Relaxed crystal structures

UNiIr2 (P4/mmm), relaxed in r2SCAN:
{"group": "P4/mmm", "cell": {"a": 4.002, "c": 3.896}, "sites": [["U", "1a", 0, 0, 0], ["Ni", "1c", 0.5, 0.5, 0], ["Ir", "2e", 0, 0.5, 0.5]]}

Sr2CaIrO6 (Fm-3m), relaxed in r2SCAN:
{"group": "Fm-3m", "cell": {"a": 8.22}, "sites": [["Sr", "8c", 0.25, 0.25, 0.25], ["Ca", "4a", 0, 0, 0], ["Ir", "4b", 0.5, 0.5, 0.5], ["O", "24e", 0.2678, 0, 0]]}
